Relaxed structures from a DFT study of an adlayer of NH2 on Si-terminated TiSi(210) (axes b < c < a)

They can include metastable forms and reference structures, such as a clean host or a free molecule. Learned potentials proposed many of the starting structures, and made any amorphous part.

A slab (H2NSi32Ti32), relaxed in rev-vdW-DF2 with the first 36 atoms held:
67
Lattice="10.9641 0 0 -4.5495 8.8918 0 0 0 25" pbc="T T F"
Si -0.157 1.901 6
Si 4.657 3.206 6
Si -2.432 6.347 6
Si 2.382 7.652 6
Ti 2.087 3.151 6.142
Ti 6.984 4.295 6.142
Ti -0.188 7.597 6.142
Ti 4.709 8.741 6.142
Ti 1.447 0.019 6.636
Ti 6.344 1.162 6.636
Ti -0.828 4.465 6.636
Ti 4.069 5.608 6.636
Si 3.774 1.107 6.778
Si 8.588 2.413 6.778
Si 1.499 5.553 6.778
Si 6.313 6.859 6.778
Si 8.401 0.67 8.426
Si 2.251 1.975 8.426
Si 6.126 5.116 8.426
Si -0.024 6.421 8.426
Ti -0.319 1.92 8.568
Ti 4.578 3.064 8.568
Ti -2.594 6.366 8.568
Ti 2.303 7.51 8.568
Ti 7.73 3.234 9.062
Ti 1.663 4.377 9.062
Ti 5.455 7.68 9.062
Ti -0.612 8.823 9.062
Si 6.182 1.181 9.204
Si -0.907 4.322 9.204
Si 3.907 5.627 9.204
Si -3.182 8.768 9.204
Si -0.155 0.744 10.852
Si 3.72 3.885 10.852
Si -2.43 5.19 10.852
Si 1.445 8.331 10.852
Ti 8.228 0.687 11.021
Ti 2.175 1.819 11.043
Ti 5.954 5.146 11.029
Ti -0.103 6.265 11.036
Ti 5.335 1.986 11.547
Ti -0.744 3.142 11.508
Ti 3.039 6.447 11.506
Ti -3.031 7.585 11.514
Si 7.634 3.123 11.629
Si 1.52 4.34 11.625
Si 5.34 7.585 11.627
Si -0.759 8.783 11.631
Ti -2.499 5.069 13.347
Ti 1.289 8.314 13.325
Ti -0.225 0.623 13.357
Ti 3.574 3.914 13.362
Si 6.145 3.953 13.398
Si 1.303 2.712 13.53
Si -0.986 7.15 13.529
Si 3.878 8.379 13.507
Ti 2.912 0.79 13.782
Ti 0.656 5.26 13.768
Ti 5.571 6.359 13.773
Ti 7.833 1.923 13.858
Si -0.939 3.176 14.186
Si 2.945 6.283 14.182
Si -3.229 7.617 14.194
Si 5.166 1.84 14.268
N 6.52 1.914 15.577
H 6.548 2.769 16.143
H 6.521 1.102 16.2

A slab (H2NSi32Ti32), relaxed in rev-vdW-DF2 with the first 36 atoms held:
67
Lattice="10.9641 0 0 -4.5495 8.8918 0 0 0 25" pbc="T T F"
Si -0.157 1.901 6
Si 4.657 3.206 6
Si -2.432 6.347 6
Si 2.382 7.652 6
Ti 2.087 3.151 6.142
Ti 6.984 4.295 6.142
Ti -0.188 7.597 6.142
Ti 4.709 8.741 6.142
Ti 1.447 0.019 6.636
Ti 6.344 1.162 6.636
Ti -0.828 4.465 6.636
Ti 4.069 5.608 6.636
Si 3.774 1.107 6.778
Si 8.588 2.413 6.778
Si 1.499 5.553 6.778
Si 6.313 6.859 6.778
Si 8.401 0.67 8.426
Si 2.251 1.975 8.426
Si 6.126 5.116 8.426
Si -0.024 6.421 8.426
Ti -0.319 1.92 8.568
Ti 4.578 3.064 8.568
Ti -2.594 6.366 8.568
Ti 2.303 7.51 8.568
Ti 7.73 3.234 9.062
Ti 1.663 4.377 9.062
Ti 5.455 7.68 9.062
Ti -0.612 8.823 9.062
Si 6.182 1.181 9.204
Si -0.907 4.322 9.204
Si 3.907 5.627 9.204
Si -3.182 8.768 9.204
Si -0.155 0.744 10.852
Si 3.72 3.885 10.852
Si -2.43 5.19 10.852
Si 1.445 8.331 10.852
Ti 8.233 0.679 11.044
Ti 2.172 1.831 11.037
Ti 5.965 5.162 11.018
Ti -0.112 6.273 11.049
Ti 5.32 1.985 11.486
Ti -0.744 3.139 11.498
Ti 3.051 6.443 11.514
Ti -3.025 7.593 11.494
Si 7.638 3.127 11.597
Si 1.51 4.355 11.62
Si -0.756 8.79 11.621
Si 5.357 7.577 11.684
Ti -0.271 0.704 13.336
Si 6.094 3.826 13.296
Ti 3.558 3.917 13.348
Ti 1.322 8.355 13.356
Si 1.278 2.753 13.53
Ti -2.609 5.107 13.478
Si -0.98 7.194 13.559
Si 3.907 8.362 13.556
Ti 2.968 0.896 13.737
Ti 7.857 1.904 13.753
Ti 0.666 5.295 13.764
Ti 5.708 6.31 13.926
Si -3.186 7.868 14.071
Si 5.262 1.832 14.205
Si -0.971 3.234 14.183
Si 2.98 6.282 14.197
N 7.074 5.432 15.279
H 6.775 4.565 15.74
H 7.539 6.009 15.986

A slab (H2NSi32Ti32), relaxed in rev-vdW-DF2 with the first 36 atoms held:
67
Lattice="10.9641 0 0 -4.5495 8.8918 0 0 0 25" pbc="T T F"
Si -0.157 1.901 6
Si 4.657 3.206 6
Si -2.432 6.347 6
Si 2.382 7.652 6
Ti 2.087 3.151 6.142
Ti 6.984 4.295 6.142
Ti -0.188 7.597 6.142
Ti 4.709 8.741 6.142
Ti 1.447 0.019 6.636
Ti 6.344 1.162 6.636
Ti -0.828 4.465 6.636
Ti 4.069 5.608 6.636
Si 3.774 1.107 6.778
Si 8.588 2.413 6.778
Si 1.499 5.553 6.778
Si 6.313 6.859 6.778
Si 8.401 0.67 8.426
Si 2.251 1.975 8.426
Si 6.126 5.116 8.426
Si -0.024 6.421 8.426
Ti -0.319 1.92 8.568
Ti 4.578 3.064 8.568
Ti -2.594 6.366 8.568
Ti 2.303 7.51 8.568
Ti 7.73 3.234 9.062
Ti 1.663 4.377 9.062
Ti 5.455 7.68 9.062
Ti -0.612 8.823 9.062
Si 6.182 1.181 9.204
Si -0.907 4.322 9.204
Si 3.907 5.627 9.204
Si -3.182 8.768 9.204
Si -0.155 0.744 10.852
Si 3.72 3.885 10.852
Si -2.43 5.19 10.852
Si 1.445 8.331 10.852
Ti 8.228 0.698 11.038
Ti 2.181 1.821 11.041
Ti 5.95 5.145 11.026
Ti -0.098 6.267 11.049
Ti 5.313 1.997 11.516
Ti -0.748 3.142 11.514
Ti 3.044 6.448 11.511
Ti -3.033 7.566 11.549
Si 7.62 3.137 11.616
Si 1.524 4.347 11.629
Si 5.345 7.581 11.648
Si -0.761 8.781 11.639
Ti -0.228 0.687 13.331
Ti 3.609 3.932 13.348
Ti -2.431 5.046 13.297
Ti 1.329 8.376 13.361
Si 1.328 2.741 13.53
Si 6.196 3.949 13.495
Si 3.913 8.38 13.528
Si -0.946 7.177 13.566
Ti 2.992 0.872 13.777
Ti 7.894 1.925 13.762
Ti 0.683 5.284 13.775
Ti 5.624 6.387 13.872
Si 5.28 1.865 14.193
Si -0.911 3.194 14.201
Si 2.984 6.288 14.193
Si -3.182 7.79 14.222
N 6.965 6.775 15.556
H 7.463 5.981 15.975
H 6.599 7.361 16.314

A slab (H8N4Si32Ti32), relaxed in rev-vdW-DF2 with the first 36 atoms held:
76
Lattice="10.9641 0 0 -4.5495 8.8918 0 0 0 25" pbc="T T F"
Si -0.157 1.901 6
Si 4.657 3.206 6
Si -2.432 6.347 6
Si 2.382 7.652 6
Ti 2.087 3.151 6.142
Ti 6.984 4.295 6.142
Ti -0.188 7.597 6.142
Ti 4.709 8.741 6.142
Ti 1.447 0.019 6.636
Ti 6.344 1.162 6.636
Ti -0.828 4.465 6.636
Ti 4.069 5.608 6.636
Si 3.774 1.107 6.778
Si 8.588 2.413 6.778
Si 1.499 5.553 6.778
Si 6.313 6.859 6.778
Si 8.401 0.67 8.426
Si 2.251 1.975 8.426
Si 6.126 5.116 8.426
Si -0.024 6.421 8.426
Ti -0.319 1.92 8.568
Ti 4.578 3.064 8.568
Ti -2.594 6.366 8.568
Ti 2.303 7.51 8.568
Ti 7.73 3.234 9.062
Ti 1.663 4.377 9.062
Ti 5.455 7.68 9.062
Ti -0.612 8.823 9.062
Si 6.182 1.181 9.204
Si -0.907 4.322 9.204
Si 3.907 5.627 9.204
Si -3.182 8.768 9.204
Si -0.155 0.744 10.852
Si 3.72 3.885 10.852
Si -2.43 5.19 10.852
Si 1.445 8.331 10.852
Ti 8.231 0.688 11.012
Ti 2.169 1.824 11.015
Ti 5.956 5.134 11.012
Ti -0.105 6.27 11.014
Ti 5.336 1.988 11.554
Si 7.627 3.122 11.63
Ti -0.745 3.164 11.555
Si 1.515 4.355 11.631
Ti 3.061 6.434 11.554
Ti -3.019 7.611 11.555
Si 5.353 7.568 11.63
Si -0.76 8.801 11.632
Ti -0.276 0.609 13.33
Ti 3.539 3.866 13.333
Ti -2.551 5.054 13.33
Ti 1.264 8.311 13.333
Si 1.298 2.628 13.394
Si 6.098 3.957 13.39
Si -0.976 7.074 13.393
Si 3.823 8.403 13.389
Ti 2.89 0.73 13.855
Ti 7.767 1.911 13.852
Ti 0.615 5.176 13.855
Ti 5.492 6.357 13.852
Si 5.145 1.813 14.281
Si -1.003 3.109 14.278
Si 2.87 6.258 14.281
Si -3.277 7.555 14.278
N 6.483 1.977 15.607
N -0.087 4.095 15.606
N 4.209 6.424 15.606
N -2.363 8.543 15.606
H 6.508 2.853 16.139
H 0.633 3.599 16.14
H 4.232 7.301 16.138
H -1.643 8.046 16.14
H 1.537 0.111 16.25
H -0.737 4.555 16.25
H 6.479 1.183 16.253
H 4.208 5.63 16.252

A slab (H8N4Si32Ti32), relaxed in rev-vdW-DF2 with the first 36 atoms held:
76
Lattice="10.9641 0 0 -4.5495 8.8918 0 0 0 25" pbc="T T F"
Si -0.157 1.901 6
Si 4.657 3.206 6
Si -2.432 6.347 6
Si 2.382 7.652 6
Ti 2.087 3.151 6.142
Ti 6.984 4.295 6.142
Ti -0.188 7.597 6.142
Ti 4.709 8.741 6.142
Ti 1.447 0.019 6.636
Ti 6.344 1.162 6.636
Ti -0.828 4.465 6.636
Ti 4.069 5.608 6.636
Si 3.774 1.107 6.778
Si 8.588 2.413 6.778
Si 1.499 5.553 6.778
Si 6.313 6.859 6.778
Si 8.401 0.67 8.426
Si 2.251 1.975 8.426
Si 6.126 5.116 8.426
Si -0.024 6.421 8.426
Ti -0.319 1.92 8.568
Ti 4.578 3.064 8.568
Ti -2.594 6.366 8.568
Ti 2.303 7.51 8.568
Ti 7.73 3.234 9.062
Ti 1.663 4.377 9.062
Ti 5.455 7.68 9.062
Ti -0.612 8.823 9.062
Si 6.182 1.181 9.204
Si -0.907 4.322 9.204
Si 3.907 5.627 9.204
Si -3.182 8.768 9.204
Si -0.155 0.744 10.852
Si 3.72 3.885 10.852
Si -2.43 5.19 10.852
Si 1.445 8.331 10.852
Ti 8.231 0.683 11.03
Ti 2.162 1.835 11.017
Ti 5.962 5.146 11.006
Ti -0.112 6.275 11.015
Ti 5.322 1.989 11.488
Ti -0.745 3.163 11.545
Ti -3.019 7.602 11.529
Si 7.632 3.129 11.613
Si 1.507 4.368 11.627
Ti 3.065 6.435 11.556
Si -0.762 8.812 11.619
Si 5.367 7.557 11.681
Ti -0.329 0.691 13.31
Si 6.055 3.836 13.312
Ti 3.522 3.873 13.327
Si 1.287 2.66 13.406
Si -0.972 7.107 13.384
Ti 1.286 8.337 13.357
Si 3.844 8.384 13.421
Ti 8.308 5.103 13.457
Ti 2.954 0.822 13.825
Ti 7.788 1.895 13.774
Ti 0.619 5.212 13.846
Ti 5.642 6.314 13.976
Si -3.271 7.839 14.133
Si 5.225 1.823 14.217
Si -1.032 3.132 14.262
Si 2.893 6.276 14.293
N 7.205 5.414 15.303
N -0.161 4.169 15.582
N 4.196 6.385 15.637
N -2.331 8.544 15.573
H 6.865 4.567 15.774
H 7.562 6.04 16.032
H -1.576 8.025 16.033
H 0.531 3.673 16.153
H -0.832 4.642 16.194
H 4.217 7.258 16.174
H 1.624 0.119 16.264
H 4.181 5.592 16.286

A slab (H8N4Si32Ti32), relaxed in rev-vdW-DF2 with the first 36 atoms held:
76
Lattice="10.9641 0 0 -4.5495 8.8918 0 0 0 25" pbc="T T F"
Si -0.157 1.901 6
Si 4.657 3.206 6
Si -2.432 6.347 6
Si 2.382 7.652 6
Ti 2.087 3.151 6.142
Ti 6.984 4.295 6.142
Ti -0.188 7.597 6.142
Ti 4.709 8.741 6.142
Ti 1.447 0.019 6.636
Ti 6.344 1.162 6.636
Ti -0.828 4.465 6.636
Ti 4.069 5.608 6.636
Si 3.774 1.107 6.778
Si 8.588 2.413 6.778
Si 1.499 5.553 6.778
Si 6.313 6.859 6.778
Si 8.401 0.67 8.426
Si 2.251 1.975 8.426
Si 6.126 5.116 8.426
Si -0.024 6.421 8.426
Ti -0.319 1.92 8.568
Ti 4.578 3.064 8.568
Ti -2.594 6.366 8.568
Ti 2.303 7.51 8.568
Ti 7.73 3.234 9.062
Ti 1.663 4.377 9.062
Ti 5.455 7.68 9.062
Ti -0.612 8.823 9.062
Si 6.182 1.181 9.204
Si -0.907 4.322 9.204
Si 3.907 5.627 9.204
Si -3.182 8.768 9.204
Si -0.155 0.744 10.852
Si 3.72 3.885 10.852
Si -2.43 5.19 10.852
Si 1.445 8.331 10.852
Ti 8.232 0.696 11.014
Ti 2.168 1.831 11.004
Ti 5.963 5.116 11.035
Ti -0.106 6.274 11.016
Ti 5.323 2.003 11.506
Ti -0.74 3.161 11.53
Ti 3.065 6.439 11.547
Si 1.515 4.366 11.624
Ti -3.015 7.604 11.553
Si 5.361 7.562 11.621
Si -0.761 8.808 11.623
Si 7.631 3.11 11.697
Ti -0.244 0.607 13.318
Ti 3.551 3.891 13.325
Ti -2.537 5.081 13.341
Ti 1.277 8.364 13.349
Si 1.318 2.643 13.381
Si -0.953 7.095 13.396
Si 3.848 8.399 13.359
Si 6.136 3.933 13.529
Ti 0.637 5.196 13.848
Ti 2.909 0.758 13.852
Ti 5.509 6.376 13.851
Ti 7.791 1.87 14.123
Si 5.144 1.86 14.17
Si -0.953 3.127 14.225
Si 2.877 6.303 14.285
Si -3.253 7.555 14.272
N -0.102 4.114 15.587
N 4.225 6.44 15.596
N -2.365 8.578 15.59
N 7.873 1.632 16.059
H 0.616 3.628 16.135
H 4.23 7.319 16.125
H -1.635 8.103 16.131
H 1.528 0.142 16.229
H -0.769 4.565 16.219
H 4.233 5.647 16.244
H 7.07 1.367 16.63
H 8.683 1.772 16.663

A slab (H8N4Si32Ti32), relaxed in rev-vdW-DF2 with the first 36 atoms held:
76
Lattice="10.9641 0 0 -4.5495 8.8918 0 0 0 25" pbc="T T F"
Si -0.157 1.901 6
Si 4.657 3.206 6
Si -2.432 6.347 6
Si 2.382 7.652 6
Ti 2.087 3.151 6.142
Ti 6.984 4.295 6.142
Ti -0.188 7.597 6.142
Ti 4.709 8.741 6.142
Ti 1.447 0.019 6.636
Ti 6.344 1.162 6.636
Ti -0.828 4.465 6.636
Ti 4.069 5.608 6.636
Si 3.774 1.107 6.778
Si 8.588 2.413 6.778
Si 1.499 5.553 6.778
Si 6.313 6.859 6.778
Si 8.401 0.67 8.426
Si 2.251 1.975 8.426
Si 6.126 5.116 8.426
Si -0.024 6.421 8.426
Ti -0.319 1.92 8.568
Ti 4.578 3.064 8.568
Ti -2.594 6.366 8.568
Ti 2.303 7.51 8.568
Ti 7.73 3.234 9.062
Ti 1.663 4.377 9.062
Ti 5.455 7.68 9.062
Ti -0.612 8.823 9.062
Si 6.182 1.181 9.204
Si -0.907 4.322 9.204
Si 3.907 5.627 9.204
Si -3.182 8.768 9.204
Si -0.155 0.744 10.852
Si 3.72 3.885 10.852
Si -2.43 5.19 10.852
Si 1.445 8.331 10.852
Ti 8.232 0.672 11.028
Ti 2.164 1.835 11.024
Ti 5.962 5.157 11.009
Ti -0.114 6.277 11.009
Ti 5.333 1.973 11.52
Ti -0.737 3.166 11.536
Ti 3.049 6.451 11.514
Ti -3.032 7.594 11.539
Si 7.647 3.115 11.61
Si 1.511 4.375 11.623
Si -0.765 8.805 11.617
Si 5.352 7.573 11.682
Ti -0.328 0.711 13.318
Si 6.056 3.845 13.261
Ti 1.284 8.304 13.324
Si 1.293 2.683 13.407
Ti 3.545 3.895 13.357
Ti 8.295 5.114 13.436
Si -0.981 7.104 13.384
Si 3.864 8.365 13.536
Ti 2.941 0.826 13.807
Ti 7.791 1.911 13.837
Ti 0.651 5.243 13.85
Ti 5.668 6.318 13.925
Si -3.274 7.876 14.146
Si 2.957 6.278 14.203
Si 5.182 1.818 14.298
Si -1.018 3.167 14.255
N 7.113 5.509 15.305
N 6.538 1.907 15.614
N -0.141 4.199 15.577
N -2.317 8.535 15.586
H 6.785 4.662 15.777
H 7.519 6.114 16.026
H -1.561 8.007 16.032
H 0.562 3.71 16.141
H 6.575 1.058 16.187
H 6.527 2.717 16.243
H -0.805 4.672 16.195
H 1.657 0.119 16.287

A slab (H12N6Si32Ti32), relaxed in rev-vdW-DF2 with the first 36 atoms held:
82
Lattice="10.9641 0 0 -4.5495 8.8918 0 0 0 25" pbc="T T F"
Si -0.157 1.901 6
Si 4.657 3.206 6
Si -2.432 6.347 6
Si 2.382 7.652 6
Ti 2.087 3.151 6.142
Ti 6.984 4.295 6.142
Ti -0.188 7.597 6.142
Ti 4.709 8.741 6.142
Ti 1.447 0.019 6.636
Ti 6.344 1.162 6.636
Ti -0.828 4.465 6.636
Ti 4.069 5.608 6.636
Si 3.774 1.107 6.778
Si 8.588 2.413 6.778
Si 1.499 5.553 6.778
Si 6.313 6.859 6.778
Si 8.401 0.67 8.426
Si 2.251 1.975 8.426
Si 6.126 5.116 8.426
Si -0.024 6.421 8.426
Ti -0.319 1.92 8.568
Ti 4.578 3.064 8.568
Ti -2.594 6.366 8.568
Ti 2.303 7.51 8.568
Ti 7.73 3.234 9.062
Ti 1.663 4.377 9.062
Ti 5.455 7.68 9.062
Ti -0.612 8.823 9.062
Si 6.182 1.181 9.204
Si -0.907 4.322 9.204
Si 3.907 5.627 9.204
Si -3.182 8.768 9.204
Si -0.155 0.744 10.852
Si 3.72 3.885 10.852
Si -2.43 5.19 10.852
Si 1.445 8.331 10.852
Ti 8.238 0.688 11.003
Ti 2.157 1.835 11.014
Ti 5.964 5.112 11.021
Ti -0.099 6.28 11.006
Ti 5.348 1.995 11.536
Ti -0.744 3.157 11.543
Ti 3.051 6.426 11.502
Ti -3.022 7.619 11.505
Si 5.372 7.557 11.605
Si -0.756 8.832 11.613
Si 7.651 3.098 11.676
Si 1.512 4.378 11.667
Ti 3.581 3.76 13.314
Ti -2.614 5.125 13.312
Si -1.097 7.122 13.278
Si 3.785 8.295 13.274
Ti 10.593 0.653 13.44
Si 1.287 2.657 13.396
Si 6.122 3.912 13.417
Ti 1.226 8.204 13.456
Ti 2.889 0.771 13.837
Ti 5.582 6.341 13.802
Ti 0.704 5.378 13.93
Ti 7.952 1.872 13.971
Si 3.119 6.072 14.135
Si -0.972 3.445 14.158
Si 5.184 1.779 14.271
Si -3.283 7.597 14.272
N 9.551 1.058 15.303
N 0.905 7.118 15.315
N 6.486 1.884 15.622
N -0.046 4.043 15.634
N 4.229 6.418 15.587
N -2.429 8.66 15.598
H 9.207 0.24 15.816
H 0.027 7.296 15.812
H 9.937 1.694 16.009
H 0.73 3.517 16.047
H 1.636 7.053 16.03
H 4.189 7.296 16.113
H 1.429 0.268 16.164
H 6.497 2.75 16.172
H 4.28 5.63 16.241
H -1.79 8.164 16.228
H 6.455 1.08 16.256
H -0.621 4.484 16.359

A slab (H12N6Si32Ti32), relaxed in rev-vdW-DF2 with the first 36 atoms held:
82
Lattice="10.9641 0 0 -4.5495 8.8918 0 0 0 25" pbc="T T F"
Si -0.157 1.901 6
Si 4.657 3.206 6
Si -2.432 6.347 6
Si 2.382 7.652 6
Ti 2.087 3.151 6.142
Ti 6.984 4.295 6.142
Ti -0.188 7.597 6.142
Ti 4.709 8.741 6.142
Ti 1.447 0.019 6.636
Ti 6.344 1.162 6.636
Ti -0.828 4.465 6.636
Ti 4.069 5.608 6.636
Si 3.774 1.107 6.778
Si 8.588 2.413 6.778
Si 1.499 5.553 6.778
Si 6.313 6.859 6.778
Si 8.401 0.67 8.426
Si 2.251 1.975 8.426
Si 6.126 5.116 8.426
Si -0.024 6.421 8.426
Ti -0.319 1.92 8.568
Ti 4.578 3.064 8.568
Ti -2.594 6.366 8.568
Ti 2.303 7.51 8.568
Ti 7.73 3.234 9.062
Ti 1.663 4.377 9.062
Ti 5.455 7.68 9.062
Ti -0.612 8.823 9.062
Si 6.182 1.181 9.204
Si -0.907 4.322 9.204
Si 3.907 5.627 9.204
Si -3.182 8.768 9.204
Si -0.155 0.744 10.852
Si 3.72 3.885 10.852
Si -2.43 5.19 10.852
Si 1.445 8.331 10.852
Ti 8.242 0.689 11.009
Ti 2.159 1.837 11.005
Ti 5.967 5.135 11.009
Ti -0.116 6.283 11.005
Ti 5.337 1.981 11.524
Ti -0.741 3.157 11.517
Ti 3.063 6.427 11.524
Ti -3.016 7.603 11.517
Si 1.505 4.376 11.606
Si -0.77 8.822 11.606
Si 7.655 3.108 11.668
Si 5.38 7.553 11.668
Ti 3.519 3.876 13.324
Si 6.042 3.861 13.294
Ti 1.244 8.322 13.324
Si 3.767 8.307 13.294
Ti 10.526 0.731 13.436
Si 1.28 2.677 13.379
Ti 8.251 5.177 13.436
Si -0.995 7.123 13.379
Ti 2.945 0.84 13.798
Ti 0.67 5.286 13.798
Ti 7.893 1.887 13.977
Ti 5.618 6.333 13.977
Si -1.037 3.44 14.105
Si -3.312 7.886 14.105
Si 5.184 1.84 14.317
Si 2.909 6.286 14.317
N 9.47 1.095 15.313
N 7.195 5.541 15.313
N -0.099 4.11 15.556
N -2.374 8.556 15.556
N 6.475 1.946 15.676
N 4.2 6.392 15.676
H 9.139 0.266 15.817
H 6.864 4.712 15.817
H 9.853 1.727 16.024
H 0.643 3.578 16.019
H 7.578 6.173 16.025
H -1.632 8.024 16.02
H 1.582 0.141 16.241
H -0.692 4.587 16.241
H 6.471 1.124 16.29
H 6.476 2.785 16.269
H 4.196 5.57 16.29
H 4.201 7.231 16.268

A slab (H12N6Si32Ti32), relaxed in rev-vdW-DF2 with the first 36 atoms held:
82
Lattice="10.9641 0 0 -4.5495 8.8918 0 0 0 25" pbc="T T F"
Si -0.157 1.901 6
Si 4.657 3.206 6
Si -2.432 6.347 6
Si 2.382 7.652 6
Ti 2.087 3.151 6.142
Ti 6.984 4.295 6.142
Ti -0.188 7.597 6.142
Ti 4.709 8.741 6.142
Ti 1.447 0.019 6.636
Ti 6.344 1.162 6.636
Ti -0.828 4.465 6.636
Ti 4.069 5.608 6.636
Si 3.774 1.107 6.778
Si 8.588 2.413 6.778
Si 1.499 5.553 6.778
Si 6.313 6.859 6.778
Si 8.401 0.67 8.426
Si 2.251 1.975 8.426
Si 6.126 5.116 8.426
Si -0.024 6.421 8.426
Ti -0.319 1.92 8.568
Ti 4.578 3.064 8.568
Ti -2.594 6.366 8.568
Ti 2.303 7.51 8.568
Ti 7.73 3.234 9.062
Ti 1.663 4.377 9.062
Ti 5.455 7.68 9.062
Ti -0.612 8.823 9.062
Si 6.182 1.181 9.204
Si -0.907 4.322 9.204
Si 3.907 5.627 9.204
Si -3.182 8.768 9.204
Si -0.155 0.744 10.852
Si 3.72 3.885 10.852
Si -2.43 5.19 10.852
Si 1.445 8.331 10.852
Ti 8.256 0.675 11.009
Ti 2.165 1.85 11.025
Ti 5.966 5.109 11.016
Ti -0.12 6.301 11.009
Ti -0.737 3.159 11.449
Ti 3.058 6.449 11.444
Ti 5.346 2.003 11.531
Ti -2.993 7.609 11.512
Si 7.66 3.098 11.664
Si 1.515 4.408 11.661
Si 5.398 7.527 11.653
Si -0.763 8.858 11.678
Si 1.179 2.7 13.339
Ti -2.548 5.135 13.327
Si 3.818 8.25 13.294
Ti 1.303 8.267 13.313
Ti 10.604 0.639 13.448
Si 6.155 3.935 13.39
Si -0.969 7.144 13.397
Ti 3.548 3.798 13.472
Ti 7.987 1.826 13.947
Ti 2.972 0.929 13.992
Si -0.973 3.331 14.014
Ti 0.626 5.278 14.062
Si 2.945 6.245 14.114
Ti 5.553 6.322 14.071
Si 5.42 1.712 14.169
Si -3.206 7.599 14.222
N 9.506 0.853 15.28
N 3.128 2.699 15.3
N 6.499 2.02 15.633
N -2.451 8.605 15.602
H 4.689 8.869 15.747
H 2.262 3.012 15.758
H 9.869 1.495 15.992
H 3.862 2.724 16.015
N 0.533 5.343 16.02
N 5.596 6.24 16.033
H 6.515 2.949 16.069
H 1.414 0.158 16.221
H -1.747 8.116 16.165
H 6.506 1.285 16.346
H -0.195 4.912 16.593
H 1.162 5.88 16.619
H 4.788 6.001 16.611
H 6.417 6.334 16.633

A slab (H12N6Si32Ti32), relaxed in rev-vdW-DF2 with the first 36 atoms held:
82
Lattice="10.9641 0 0 -4.5495 8.8918 0 0 0 25" pbc="T T F"
Si -0.157 1.901 6
Si 4.657 3.206 6
Si -2.432 6.347 6
Si 2.382 7.652 6
Ti 2.087 3.151 6.142
Ti 6.984 4.295 6.142
Ti -0.188 7.597 6.142
Ti 4.709 8.741 6.142
Ti 1.447 0.019 6.636
Ti 6.344 1.162 6.636
Ti -0.828 4.465 6.636
Ti 4.069 5.608 6.636
Si 3.774 1.107 6.778
Si 8.588 2.413 6.778
Si 1.499 5.553 6.778
Si 6.313 6.859 6.778
Si 8.401 0.67 8.426
Si 2.251 1.975 8.426
Si 6.126 5.116 8.426
Si -0.024 6.421 8.426
Ti -0.319 1.92 8.568
Ti 4.578 3.064 8.568
Ti -2.594 6.366 8.568
Ti 2.303 7.51 8.568
Ti 7.73 3.234 9.062
Ti 1.663 4.377 9.062
Ti 5.455 7.68 9.062
Ti -0.612 8.823 9.062
Si 6.182 1.181 9.204
Si -0.907 4.322 9.204
Si 3.907 5.627 9.204
Si -3.182 8.768 9.204
Si -0.155 0.744 10.852
Si 3.72 3.885 10.852
Si -2.43 5.19 10.852
Si 1.445 8.331 10.852
Ti 8.238 0.667 11.015
Ti 2.155 1.843 11.018
Ti 5.975 5.121 11.005
Ti -0.102 6.283 11.001
Ti 5.34 1.987 11.5
Ti -0.73 3.166 11.523
Ti 3.063 6.439 11.479
Ti -3.029 7.606 11.47
Si 5.379 7.554 11.646
Si -0.762 8.831 11.595
Si 7.672 3.084 11.652
Si 1.51 4.395 11.66
Ti 3.577 3.788 13.339
Si 6.082 3.807 13.289
Si -1.1 7.125 13.264
Ti 10.545 0.73 13.431
Si 1.282 2.69 13.401
Ti 8.247 5.15 13.425
Si 3.803 8.266 13.356
Ti 1.223 8.211 13.453
Ti 2.931 0.836 13.788
Ti 0.717 5.406 13.936
Ti 5.705 6.288 13.891
Ti 7.937 1.874 13.973
Si -0.989 3.471 14.143
Si 3.179 6.136 14.076
Si -3.288 7.878 14.095
Si 5.19 1.792 14.288
N 9.501 1.055 15.31
N 7.073 5.547 15.335
N 0.889 7.155 15.305
N 6.49 1.829 15.637
N -0.067 4.087 15.621
N -2.396 8.603 15.559
H 9.183 0.208 15.795
H 6.781 4.689 15.812
H 0.024 7.339 15.823
H 9.879 1.683 16.027
H 0.695 3.549 16.046
H 7.513 6.145 16.04
H 1.642 7.076 15.995
H -1.728 8.055 16.109
H 1.521 0.212 16.191
H 6.492 0.983 16.216
H 6.468 2.644 16.259
H -0.648 4.524 16.343
